Relaxed crystal structures

SnP (I4mm), relaxed in r2SCAN+rVV10:
{"group": "I4mm", "cell": {"a": 3.825, "c": 6.034}, "sites": [["Sn", "2a", 0, 0, 0], ["P", "2a", 0, 0, 0.4314]]}

SnP3 (R-3m), relaxed in PBEsol:
{"group": "R-3m", "cell": {"a": 7.377, "c": 10.307}, "sites": [["Sn", "6c", 0, 0, 0.2421], ["P", "18h", 0.1526, 0.8474, 0.5528]]}

Hg7Sn (P-6m2), relaxed in r2SCAN+rVV10:
{"group": "P-6m2", "cell": {"a": 6.415, "c": 5.523}, "sites": [["Hg", "1a", 0, 0, 0], ["Hg", "3j", 0.501, 0.499, 0], ["Hg", "3k", 0.834, 0.166, 0.5], ["Sn", "1d", "1/3", "2/3", 0.5]]}

SnSb3 (Im-3m), relaxed in r2SCAN+rVV10:
{"group": "Im-3m", "cell": {"a": 6.124}, "sites": [["Sn", "2a", 0, 0, 0], ["Sb", "6b", 0, 0.5, 0.5]]}
